Relaxed structures: amorphous Si64H36 at 1.989 g/cm³

A learned potential made each cell by melting and quenching, and DFT then relaxed it at 0 K.

A cell of the glass, at a fixed density (H48Si85), relaxed in r2SCAN+rVV10:
133
Lattice="12.669 0 0 0 12.669 0 0 0 12.669" pbc="T T T"
H 11.963 6.223 0.06
Si 8.067 6.948 0.056
Si 0.732 0.979 0.204
Si 2.418 4.418 0.22
H 7.225 0.686 0.445
H 8.889 12.207 0.466
H 9.39 7.39 0.586
Si 9.879 11.095 0.603
Si 6.275 3.86 0.702
Si 3.524 8.085 0.705
Si 4.107 2.996 0.98
H 11.215 5.235 1.336
H 5.812 10.03 1.431
Si 1.377 7.806 1.527
Si 9.637 2.407 1.721
H 6.925 2.994 1.708
Si 6.776 5.911 1.706
H 9.088 3.804 1.847
Si 1.602 5.528 2.072
H 3.996 11.465 2.076
Si 4.89 7.152 2.374
Si 0.711 1.599 2.468
Si 12.117 4.873 2.462
H 10.258 7.526 2.516
H 6.616 1.435 2.654
H 1.829 2.54 2.733
H 8.065 8.477 2.741
H 1.073 8.729 2.656
H 0.804 11.079 2.722
H 6.896 11.061 2.848
Si 9.949 10.691 2.867
Si 8.044 1.276 3.026
Si 11.473 2.75 3.125
Si 4.245 3.287 3.289
Si 9.458 8.513 3.274
Si 1.432 12.276 3.341
Si 3.509 5.509 3.447
H 5.366 8.163 3.361
H 11.152 11.382 3.392
Si 3.757 11.979 3.459
H 4.513 0.566 3.646
H 5.674 3.078 3.604
Si 8.017 11.713 3.581
Si 7.686 5.719 3.905
H 12.132 7.784 3.874
H 3.048 9.31 4.082
Si 11.878 6.359 4.194
H 3.449 2.506 4.278
H 7.171 6.998 4.46
H 9.454 8.29 4.741
H 12.147 10.314 4.849
H 0.691 12.373 4.753
Si 9.836 5.637 4.887
H 3.27 5.837 4.878
H 6.917 9.37 4.972
Si 3.778 10.252 4.995
H 7.706 11.615 5.035
Si 8.386 2.294 5.09
Si 10.493 3.383 5.192
H 0.242 5.911 5.176
Si 6.987 4.144 5.526
H 2.447 7.437 5.487
H 5.522 3.924 5.63
H 5.339 7.647 5.649
Si 5.678 9.095 5.742
Si 0.207 11.188 5.814
H 4.989 0.445 5.929
H 11.647 8.247 6.093
H 11.24 1.018 6.18
H 7.92 7.525 6.467
H 2.512 3.656 6.585
Si 2.016 8.18 6.698
Si 2.147 10.497 6.699
Si 9.013 6.58 6.845
H 8.896 10.448 6.772
Si 8.271 0.954 6.947
Si 12.006 3.686 7.006
H 4.013 5.324 7.069
Si 11.475 12.519 7.097
H 6.82 0.72 7.199
Si 12.478 7.794 7.249
Si 4.435 0.6 7.307
Si 1.514 2.824 7.329
Si 2.116 0.551 7.366
Si 9.369 11.645 7.531
H 5.244 3.679 7.63
Si 7.868 4.752 7.648
H 9.924 7.382 7.703
Si 5.587 9.463 8.015
Si 11.994 5.723 8.123
Si 3.685 8.147 8.344
Si 5.276 2.433 8.423
Si 8.919 2.726 8.356
Si 3.598 5.868 8.391
H 10.88 10.118 8.413
Si 5.206 11.634 8.787
H 8.418 8.455 8.904
Si 11.163 2.829 8.987
Si 12.017 9.305 8.952
Si 1.332 10.526 8.971
Si 12.034 0.706 9.208
Si 1.411 5.532 9.161
Si 6.771 5.893 9.381
Si 7.009 8.219 9.358
Si 1.56 0.05 9.618
Si 1.852 3.296 9.648
Si 7.181 2.123 9.702
H 4.075 11.485 9.761
Si 9.012 11.506 9.861
Si 6.955 12.515 10.091
Si 10.67 5.942 10.152
Si 2.614 9.052 10.173
Si 4.062 2.909 10.294
Si 4.754 5.159 10.278
Si 10.452 0.367 10.845
Si 1.566 7.101 10.831
Si 11.058 8.255 10.828
Si 8.458 5.516 10.891
Si 11.342 3.874 11.128
Si 9.304 9.745 11.406
Si 7.715 3.394 11.558
Si 7.184 8.823 11.625
Si 0.797 3.093 11.705
H 12.573 10.89 11.759
Si 2.514 12.455 11.844
Si 3.439 6.256 11.878
Si 9.783 2.35 12.037
Si 4.283 1.301 12.069
Si 3.534 10.114 12.051
Si 6.22 12.661 12.262
Si 12.594 7.518 12.399
Si 11.799 12.007 12.398
Si 5.776 10.409 12.658

A cell of the glass, at a fixed density (H48Si86), relaxed in r2SCAN+rVV10:
134
Lattice="12.7175 0 0 0 12.7175 0 0 0 12.7175" pbc="T T T"
Si 8.174 7.798 0.007
H 3.299 2.342 0.363
Si 0.647 2.452 0.416
Si 0.9 4.745 0.47
Si 11.682 7.879 0.47
Si 9.66 4.282 0.563
Si 11.123 2.48 0.854
Si 11.482 5.635 0.877
Si 6.293 6.706 0.868
Si 1.222 8.101 1.124
H 5.235 2.157 1.227
Si 9.33 10.617 1.217
Si 8.028 1.608 1.402
Si 9.765 8.449 1.687
Si 5.654 4.712 1.939
H 3.844 8.119 1.905
Si 3.298 12.329 1.943
Si 1.315 0.862 1.964
Si 7.833 3.873 1.975
Si 7.149 10.982 2.001
H 3.374 5.815 2.122
Si 1.898 6.033 2.114
Si 4.943 1.221 2.351
Si 10.056 1.282 2.436
Si 10.593 11.827 2.651
Si 0.163 11.728 2.75
Si 0.859 9.533 2.9
Si 6.959 0.31 2.993
Si 11.387 5.365 3.234
H 11.349 3.859 3.311
Si 4.36 8.195 3.294
Si 6.448 9.204 3.369
Si 8.614 8.131 3.738
H 4.473 6.84 3.892
H 3.666 3.65 3.98
Si 11.67 8.757 3.995
Si 0.776 5.866 4.14
Si 0.76 0.857 4.193
Si 3.661 11.565 4.152
Si 4.384 2.393 4.31
H 1.233 2.96 4.259
Si 8.267 3.972 4.283
Si 2.677 9.497 4.317
Si 9.447 6.009 4.464
Si 9.747 2.141 4.554
Si 10.591 10.71 4.658
Si 7.83 0.858 5.102
Si 5.628 10.688 5.075
Si 2.858 0.757 5.224
Si 6.478 2.79 5.413
Si 1.321 3.994 5.352
H 6.476 7.125 5.397
Si 0.215 7.628 5.519
Si 11.728 1.499 5.637
H 2.706 3.944 5.845
H 3.951 6.072 5.934
H 9.947 6.227 5.85
Si 8.649 9.518 5.868
Si 7.435 11.568 6.254
Si 11.272 12.073 6.431
Si 2.267 8.735 6.48
H 12.271 6.879 6.631
Si 7.179 7.693 6.588
H 11.577 9.241 6.695
H 6.309 3.241 6.83
H 9.679 4.145 6.892
Si 3.089 6.619 7.015
Si 4.415 9.971 6.955
Si 12.693 3.117 7.056
H 8.069 6.635 7.139
H 1.925 5.708 7.219
Si 2.175 0.344 7.409
H 3.8 4.192 7.41
H 10.107 12.092 7.365
Si 10.335 9.065 7.48
H 9.132 1.444 7.629
Si 0.37 11.654 7.824
Si 10.767 4.063 7.901
H 10.276 7.665 7.965
Si 5.771 8.567 8.203
Si 1.056 9.465 8.381
Si 3.773 11.749 8.357
H 0.121 6.541 8.5
H 12.487 8.726 8.519
Si 1.522 2.209 8.632
Si 3.53 3.399 8.633
H 10.871 5.338 8.648
H 10.388 10.039 8.6
Si 7.468 11.738 8.6
H 4.611 2.38 8.682
H 10.43 2.942 8.806
Si 8.803 0.929 8.998
Si 4.106 7.182 9.037
H 12.473 12.311 9.029
H 8.632 8.847 9.217
H 6.383 4.741 9.336
Si 7.399 9.624 9.501
H 3.067 11.003 9.454
Si 5.53 12.679 9.512
H 4.523 5.941 9.716
H 3.602 4.295 9.8
H 1.395 5.06 9.835
Si 0.738 6.395 9.837
H 7.746 6.932 9.799
Si 2.243 8.224 10.04
Si 6.919 1.757 10.133
H 9.631 3.684 10.215
H 10.131 7.269 10.161
Si 6.623 4.004 10.619
H 0.663 10.829 10.566
Si 10.181 0.096 10.716
H 11.682 3.353 10.795
H 12.354 6.396 10.834
Si 8.876 6.742 10.76
Si 1.233 1.358 10.901
H 4.196 2.686 10.936
H 5.083 7.484 10.871
Si 8.821 4.481 11.153
Si 11.478 1.964 11.329
Si 0.918 11.839 11.631
Si 6.855 9.523 11.746
Si 4.645 12.348 11.654
Si 3.479 1.687 11.755
H 11.385 8.387 11.816
Si 8.113 0.695 11.933
H 3.971 5.16 11.962
H 1.599 5.253 11.973
Si 5.042 8.102 12.239
Si 2.806 8.832 12.267
Si 5.372 4.824 12.376
H 9.581 10.903 12.491
Si 2.928 11.137 12.606
Si 6.653 11.672 12.573
H 12.471 11.78 12.557

A cell of the glass, at a fixed density (H48Si85), relaxed in r2SCAN+rVV10:
133
Lattice="12.669 0 0 0 12.669 0 0 0 12.669" pbc="T T T"
H 9.072 7.7 0.074
H 6.615 0.397 0.239
Si 2.541 7.568 0.257
H 8.942 10.166 0.443
H 7.158 10.756 0.434
Si 4.196 2.423 0.512
Si 5.761 8.066 0.705
Si 5.751 10.388 0.745
Si 1.958 1.849 0.757
H 10.957 8.99 0.804
H 11.727 12.573 0.932
Si 8.49 2.848 0.989
Si 11.96 4.375 1.011
Si 7.632 5.016 0.951
H 7.19 2.135 1.112
H 7.189 7.886 1.266
H 1.674 0.508 1.364
Si 8.69 7.076 1.358
Si 0.653 8.048 1.474
H 10.279 6.6 1.554
H 4.848 3.05 1.693
H 6.316 5.14 1.658
H 10.889 3.748 1.854
Si 4.122 7.026 1.922
Si 1.083 10.324 1.915
Si 11.765 6.466 2.027
Si 1.16 3.577 2.084
H 9.277 2.454 2.187
H 10.571 11.058 2.187
Si 2.769 5.157 2.577
H 8.843 7.907 2.579
H 4.128 1.272 2.939
Si 5.222 10.745 2.918
Si 11.706 10.707 3.065
H 8.775 0.18 3.181
H 6.524 7.219 3.158
Si 1.623 7.075 3.325
H 9.15 4.56 3.372
Si 2.972 10.204 3.396
H 5.926 9.538 3.472
H 6.721 4.384 3.684
H 11.362 9.382 3.659
H 8.534 10.504 3.727
Si 3.664 8.029 3.933
H 11.007 1.085 4.028
H 11.75 11.738 4.128
Si 4.953 1.516 4.168
H 8.061 2.537 4.203
Si 0.118 3.769 4.209
Si 8.332 11.891 4.229
Si 11.827 5.935 4.352
H 0.786 0.514 4.458
Si 5.742 3.644 4.522
Si 9.098 3.576 4.487
Si 6.036 12.193 4.512
Si 3.566 4.399 4.606
Si 6.805 7.187 4.605
Si 11.047 2.357 4.798
H 8.23 6.778 4.76
H 10.43 5.924 4.902
H 5.979 6.116 5.231
H 1.043 3.728 5.368
H 12.488 10.165 5.387
Si 0.796 7.137 5.505
H 9.161 12.068 5.454
Si 1.709 0.489 5.633
Si 3.258 2.243 5.603
Si 3.072 6.456 5.641
Si 2.657 10.946 5.565
H 9.766 8.272 5.704
Si 6.441 9.02 5.988
Si 0.88 9.435 6.132
Si 4.966 10.825 6.085
H 7.741 9.751 6.171
Si 8.479 4.444 6.557
Si 6.439 3.411 6.753
H 11.227 5.205 6.761
H 8.343 1.237 6.941
H 2.074 4.534 6.954
Si 11.291 2.083 7.122
Si 9.884 7.922 7.149
H 11.184 7.2 7.292
H 9.432 3.714 7.44
Si 0.556 0.938 7.616
Si 4.125 6.611 7.709
Si 11.767 4.312 7.815
Si 6.203 7.68 7.843
Si 3.713 2.541 7.894
Si 8.217 6.386 7.856
Si 9.343 1.199 8.05
Si 5.742 1.491 7.955
Si 4.934 4.497 8.135
Si 5.414 11.908 8.053
Si 1.346 4.57 8.259
Si 0.106 9.703 8.3
Si 10.437 9.74 8.483
Si 9.277 11.695 8.942
Si 0.943 11.752 8.907
Si 1.719 2.398 9.072
Si 3.305 11.897 9.105
Si 2.381 6.466 9.256
Si 7.074 11.046 9.519
Si 8.713 4.928 9.714
Si 6.044 8.958 9.749
Si 8.567 2.526 9.832
Si 0.853 8.124 9.828
Si 11.016 4.956 9.918
H 3.369 0.343 10.111
Si 6.381 1.863 10.151
Si 4 9.987 10.193
Si 5.643 4.015 10.296
H 9.824 11.908 10.324
H 8.654 8.103 10.481
Si 10.029 8.701 10.528
Si 11.654 7.051 10.685
H 2.627 3.583 10.812
H 6.908 11.721 10.839
Si 0.481 12.342 11.107
Si 0.871 1.968 11.276
Si 3.512 6.283 11.305
Si 5.744 7.228 11.259
Si 7.173 5.406 11.357
Si 2.191 9.223 11.382
Si 11.644 3.404 11.568
Si 3.794 4.055 11.605
Si 9.667 2.183 11.797
H 10.157 0.474 11.957
Si 5.467 0.789 12.038
Si 4.259 11.426 12.023
H 11.873 6.803 12.14
Si 11.249 11.987 12.302
Si 10.283 9.913 12.513
Si 1.917 11.202 12.533

A cell of the glass, at a fixed density (H48Si86), relaxed in r2SCAN+rVV10:
134
Lattice="12.7175 0 0 0 12.7175 0 0 0 12.7175" pbc="T T T"
Si 9.386 1.516 0.066
H 12.628 10.012 0.069
H 7.32 5.527 0.33
Si 10.506 5.788 0.342
Si 9.06 7.641 0.273
Si 11.255 0.205 0.446
H 4.089 3.761 0.513
Si 5.577 1.027 0.742
Si 0.163 1.8 1.022
H 1.857 4.403 0.962
H 10.579 10.067 1.076
Si 5.976 7.762 1.244
H 4.143 1.08 1.43
Si 3.259 4.633 1.405
Si 3.771 6.925 1.358
Si 2.391 11.092 1.412
Si 6.764 2.851 1.512
H 0.519 6.081 1.527
Si 0.267 10.153 1.514
Si 6.921 11.994 1.523
H 8.693 7.916 1.698
H 0.303 8.767 2.048
Si 1.774 0.507 2.139
Si 8.342 1.251 2.101
Si 11.945 5.676 2.167
H 8.443 5.733 2.334
Si 6.001 9.976 2.346
Si 11.263 11.526 2.416
Si 12.013 3.368 2.565
Si 7.097 6.262 2.73
Si 3.65 1.517 2.993
Si 3.748 10.023 2.991
H 10.019 8.724 3.132
Si 10.09 2.248 3.346
Si 6.118 4.187 3.302
H 1.149 12.71 3.38
Si 3.841 3.749 3.462
Si 3.362 7.777 3.486
H 0.202 3.208 3.74
Si 9.852 10.069 3.746
H 11.937 8.45 3.775
Si 11.362 0.462 4.046
H 5.959 12.399 3.993
Si 12.05 7.016 4.104
Si 7.499 9.869 4.135
H 0.502 10.743 4.151
H 1.875 5.377 4.371
H 12.656 1.028 4.507
Si 4.668 0.148 4.577
Si 7.258 7.604 4.611
Si 1.597 6.813 4.686
Si 3.511 10.917 5.067
Si 4.981 7.465 5.243
Si 7.233 3.789 5.318
Si 9.377 2.92 5.407
H 0.819 2.971 5.502
Si 1.229 10.745 5.458
H 1.965 1.071 5.622
H 4.998 1.056 5.686
Si 3.302 3.936 5.747
Si 10.826 6.559 6.034
Si 10.573 10.327 6.057
Si 10.357 12.658 6.05
H 3.879 2.651 6.286
Si 7.277 10.856 6.26
Si 1.309 0.085 6.541
Si 10.846 4.316 6.482
Si 8.547 7.13 6.473
Si 4.533 9.41 6.469
Si 4.761 5.547 6.625
Si 8.201 0.286 6.826
Si 6.8 2.082 6.845
Si 0.055 3.096 6.771
Si 1.848 7.029 7.014
H 5.848 10.271 6.98
Si 7.041 5.369 7.085
Si 12.626 9.716 7.098
Si 8.784 9.369 7.228
Si 12.011 0.958 7.356
H 5.519 1.542 7.395
Si 12.377 7.435 7.575
Si 3.004 8.816 8.091
Si 3.003 5.406 8.18
H 3.996 12.14 8.226
Si 7.667 3.57 8.413
Si 1.534 3.605 8.501
Si 2.551 12.458 8.472
Si 9.841 4.265 8.562
H 4.935 2.699 8.72
Si 1.432 10.405 8.806
H 9.057 7.478 9.105
Si 8.977 12.69 9.06
H 3.754 8.233 9.243
Si 8.949 10.322 9.322
Si 11.121 0.929 9.524
H 3.225 5.958 9.561
Si 2.368 1.762 9.698
H 5.768 5.307 9.733
Si 9.802 6.322 9.664
H 7.185 3.372 9.81
Si 12.095 6.637 9.761
H 5.821 10.174 9.976
Si 4.514 2.566 10.137
H 11.775 9.046 10.127
Si 0.184 4.465 10.192
H 1.068 9.926 10.163
Si 10.939 3.172 10.268
Si 10.892 10.13 10.589
Si 7.076 9.819 10.703
H 5.121 12.254 10.704
H 0.041 7.509 10.759
H 1.549 1.549 10.919
H 9.09 5.999 10.928
H 3.072 10.938 10.927
Si 5.378 4.576 10.964
H 6.672 6.674 10.969
Si 8.033 0.539 11.123
Si 5.681 0.846 11.144
H 2.928 7.257 11.098
H 0.743 12.027 11.102
Si 11.976 12.137 11.086
H 0.963 4.539 11.47
H 4.464 5.476 11.711
Si 7.029 7.797 11.864
Si 9.595 3.746 12.147
H 11.574 6.071 12.056
Si 3.369 10.24 12.208
Si 2.629 8.011 12.346
Si 7.952 11.234 12.309
Si 7.264 4.194 12.368
H 4.849 10.28 12.395
H 0.755 2.41 12.521
H 1.156 7.984 12.537
Si 9.81 9.769 12.557

A cell of the glass, at a fixed density (H48Si85), relaxed in r2SCAN+rVV10:
133
Lattice="12.669 0 0 0 12.669 0 0 0 12.669" pbc="T T T"
H 9.67 2.205 0.096
Si 1.981 12.559 0.211
Si 10.974 11.875 0.651
Si 9.437 0.892 0.765
Si 4.388 6.005 0.798
H 7.724 9.313 0.778
H 4.024 10.402 0.76
Si 3.158 3.969 0.909
H 3.072 0.588 0.958
H 7.711 7.37 1.237
Si 7.278 10.671 1.162
H 4.208 2.969 1.267
H 6.337 3.574 1.338
H 10.198 10.779 1.307
H 5.822 10.635 1.366
H 11.525 6.468 1.538
H 11.965 1.897 1.581
Si 8.154 6.019 1.709
Si 0.336 11.916 1.714
Si 12.016 3.393 1.801
Si 0.218 7.003 1.904
Si 0.286 9.472 1.91
Si 6.104 4.902 1.96
H 5.456 8.55 2.001
H 9.578 8.893 2.06
Si 6.511 1.455 2.268
Si 4.276 7.715 2.397
H 1.943 1.827 2.533
Si 1.606 3.289 2.53
H 7.927 10.997 2.463
H 6.39 0.004 2.597
Si 2.463 9.129 2.755
Si 8.793 1.58 2.908
H 4.915 11.038 2.928
H 5.439 2.148 3.026
H 2.96 12.329 3.28
Si 10.396 3.283 3.517
Si 9.692 8.655 3.53
Si 3.556 10.996 3.519
Si 0.139 0.223 3.836
Si 8.803 6.548 3.924
Si 0.853 6.19 4.011
Si 11.735 9.513 4.004
Si 5.053 4.665 4.11
H 5.109 0.401 4.267
Si 2.603 4.461 4.261
Si 4.852 6.911 4.583
H 1.388 12.562 4.556
Si 9.181 0.152 4.733
H 7.075 2.41 4.732
Si 12.011 2.211 4.823
Si 1.877 8.114 4.758
Si 11.156 11.579 4.789
Si 8.097 9.537 4.969
Si 9.858 4.885 5.152
Si 6.979 7.49 5.156
H 5.379 9.665 5.243
Si 5.45 12.567 5.621
Si 6.362 3.345 5.657
Si 4.273 10.587 5.684
Si 11.93 5.875 5.791
H 1.233 10.734 5.802
Si 7.526 11.628 5.8
Si 0.437 9.475 5.877
H 3.612 2.044 6.067
Si 10.421 1.298 6.261
Si 3.334 7.371 6.345
H 2.306 12.554 6.343
Si 2.292 4.23 6.565
Si 4.927 1.822 6.753
Si 0.608 2.628 6.775
Si 8.222 4.246 6.841
Si 9.19 8.789 6.956
Si 11.789 12.196 6.99
Si 1.263 0.459 7.246
H 3.572 4.069 7.318
Si 10.925 7.39 7.302
Si 1.132 6.116 7.354
Si 7.257 7.616 7.48
Si 3.833 9.323 7.557
Si 9.597 2.678 7.886
Si 0.276 8.345 7.894
Si 7.333 11.194 8.12
H 2.719 9.803 8.414
H 4.176 6.394 8.517
Si 5.956 9.293 8.533
Si 11.82 3.121 8.619
Si 7.301 5.592 8.592
Si 9.25 10.112 8.837
H 8.86 1.833 8.869
H 6.914 12.417 8.854
Si 4.436 1.605 9.007
Si 10.809 11.765 9.023
Si 12.661 5.22 9.186
Si 2.377 0.497 9.28
H 9.985 0.268 9.394
Si 5.082 5.574 9.379
Si 10.655 6.326 9.392
H 2.774 11.76 9.563
H 5.476 0.793 9.701
H 0.953 10.714 9.69
Si 0.717 9.287 10.028
H 8.944 3.543 10.146
H 11.846 11.63 10.069
Si 4.3 3.589 10.187
Si 8.874 5.031 10.244
H 3.761 8.052 10.555
Si 11.819 2.243 10.827
Si 6.394 8.715 10.807
Si 8.731 9.059 10.843
H 8.129 12.07 10.928
H 10.752 1.231 10.994
Si 1.325 1.401 11.179
H 5.357 3.508 11.233
H 4.258 11.246 11.213
Si 0.775 5.147 11.331
Si 2.575 8.625 11.274
Si 5.599 6.57 11.449
Si 10.396 7.557 11.412
Si 2.374 3.486 11.477
H 5.857 9.786 11.698
H 6.835 5.789 11.773
H 9.008 10.175 11.782
H 11.181 11.442 11.912
H 6.9 2.593 11.972
Si 12.287 8.755 12.094
H 4.84 1.271 12.175
Si 3.264 10.699 12.184
Si 11.563 4.141 12.297
Si 7.74 12.389 12.327
Si 9.611 5.58 12.433
Si 1.26 7.09 12.47
Si 6.254 1.42 12.616
